Relaxed surfaces of GeZn2Te4 (I-42m)

Miller indices refer to the conventional cell with roughly a = 6.0 Å, c = 11.8 Å. A slab's termination, or an adsorbate's site, needn't be the most stable one. Unless it was free, the lattice is the bulk crystal's, which may come from another functional.

A (101) slab (3 Ge, 12 Te and 6 Zn atoms), relaxed in r2SCAN+rVV10:
21
Lattice="6.0565 0 0 -3.0282 6.513 0 0 0 29.0318" pbc="T T F"
Te 4.442 3.122 7.012
Zn -0.292 1.383 8.337
Te 1.479 5.63 8.285
Ge 3.096 3.735 9.081
Te 1.569 1.814 10.029
Zn 0.066 6.219 10.446
Te -1.429 4.183 11.145
Te 4.649 0.414 12.483
Zn 3.072 4.842 13.159
Te 1.497 2.821 13.772
Ge 3.069 0.881 14.516
Te -1.531 5.455 15.26
Zn 0.044 3.433 15.872
Te 4.649 1.348 16.549
Te 1.599 4.092 17.887
Zn 3.095 2.056 18.585
Te -1.459 6.461 19.002
Ge 0.067 4.54 19.951
Zn 5.764 0.379 20.695
Te 4.508 2.646 20.747
Te 1.413 5.153 22.02

A (100) slab (4 Ge, 16 Te and 8 Zn atoms), relaxed in r2SCAN+rVV10:
28
Lattice="6.0565 0 0 0 11.5325 0 0 0 26.4968" pbc="T T F"
Te 4.687 1.554 7.07
Te 1.37 9.979 7.07
Ge 0 0 8.542
Zn 3.352 2.411 9.054
Zn 2.705 9.121 9.054
Te 4.566 4.467 10.102
Te 1.491 7.066 10.102
Te 1.485 1.256 10.337
Te 4.571 10.277 10.337
Zn 6.039 2.933 11.678
Zn 0.017 8.599 11.678
Ge 3.028 5.766 11.773
Te 4.473 1.392 13.19
Te 1.584 10.14 13.19
Te 1.445 4.374 13.306
Te 4.612 7.158 13.306
Ge 0 0 14.724
Zn 3.011 2.833 14.819
Zn 3.045 8.699 14.819
Te 4.513 4.511 16.16
Te 1.543 7.022 16.16
Te 1.537 1.299 16.395
Te 4.519 10.233 16.395
Zn 0.323 3.355 17.443
Zn 5.733 8.178 17.443
Ge 3.028 5.766 17.955
Te 1.658 4.212 19.427
Te 4.398 7.32 19.427

A (001) slab (6 Ge, 24 Te and 12 Zn atoms), relaxed in r2SCAN+rVV10:
42
Lattice="6.0565 0 0 0 12.1129 0 0 0 31.5587" pbc="T T F"
Ge 5.128 11.138 7.943
Te 4.586 1.572 8.383
Te 1.59 10.563 8.428
Te 1.07 5.069 8.477
Te 5.089 7.036 8.476
Zn 2.994 0.116 9.938
Zn 0.018 3.103 9.967
Zn 3.074 6.054 9.993
Zn 0.159 8.931 9.992
Te 4.678 10.638 11.388
Te 1.426 1.483 11.507
Te 4.552 4.553 11.567
Te 1.605 7.51 11.626
Ge 3.018 2.989 12.924
Ge 3.145 9.146 12.889
Te 4.642 1.422 14.243
Te 4.673 7.526 14.238
Te 1.531 10.695 14.232
Te 1.455 4.579 14.273
Zn 3.045 6.088 15.748
Zn 0.076 9.099 15.749
Zn 0.017 2.997 15.811
Zn 3.104 12.098 15.809
Te 1.645 1.559 17.321
Te 4.483 4.506 17.286
Te 1.614 7.662 17.316
Te 4.56 10.502 17.327
Ge 6.046 6.096 18.635
Ge 0.117 12.051 18.67
Te 4.634 1.575 19.933
Te 1.524 4.532 19.992
Te 4.454 7.601 20.052
Te 1.65 10.56 20.17
Zn 3.187 0.154 21.567
Zn 0.046 3.03 21.566
Zn 3.047 5.981 21.592
Zn 6.022 8.968 21.621
Te 2.061 2.049 23.083
Te 4.098 4.015 23.082
Te 4.618 10.634 23.131
Te 1.558 7.513 23.176
Ge 2.1 10.059 23.616

A (102) slab (5 Ge, 20 Te and 10 Zn atoms), relaxed in r2SCAN+rVV10 with the first 14 atoms held:
35
Lattice="6.0565 0 0 0 16.7249 0 0 0 24.9157" pbc="T T F"
Te 4.48 14.412 11.306
Te 4.604 1.992 11.436
Te 4.604 5.96 11.392
Zn 0 8.157 11.414
Ge 0 12.339 11.414
Zn 0 16.52 11.414
Te 4.48 10.265 11.521
Te 1.452 3.857 13.394
Ge 3.028 1.783 13.502
Zn 3.028 5.964 13.502
Te 1.576 8.161 13.524
Te 1.576 12.129 13.48
Zn 3.028 14.327 13.502
Te 1.452 16.434 13.61
Te 4.539 2.085 7.083
Te 4.388 6.354 7.143
Zn 5.706 4.273 7.815
Ge 5.17 16.553 8.305
Te 1.391 8.251 9.147
Te 1.287 12.492 9.208
Te 1.557 16.569 9.24
Zn 2.992 2.046 9.259
Ge 3.051 6.247 9.302
Te 1.498 4.148 9.579
Zn 2.634 10.423 9.781
Zn 5.654 3.725 15.143
Te 4.667 10.102 15.345
Ge 0.055 7.956 15.636
Zn 0.031 12.323 15.594
Te 4.337 1.62 15.691
Te 4.454 5.928 15.792
Te 4.1 14.07 15.963
Zn 2.696 10.118 16.97
Te 2.096 12.627 17.351
Te 1.409 8.084 17.796
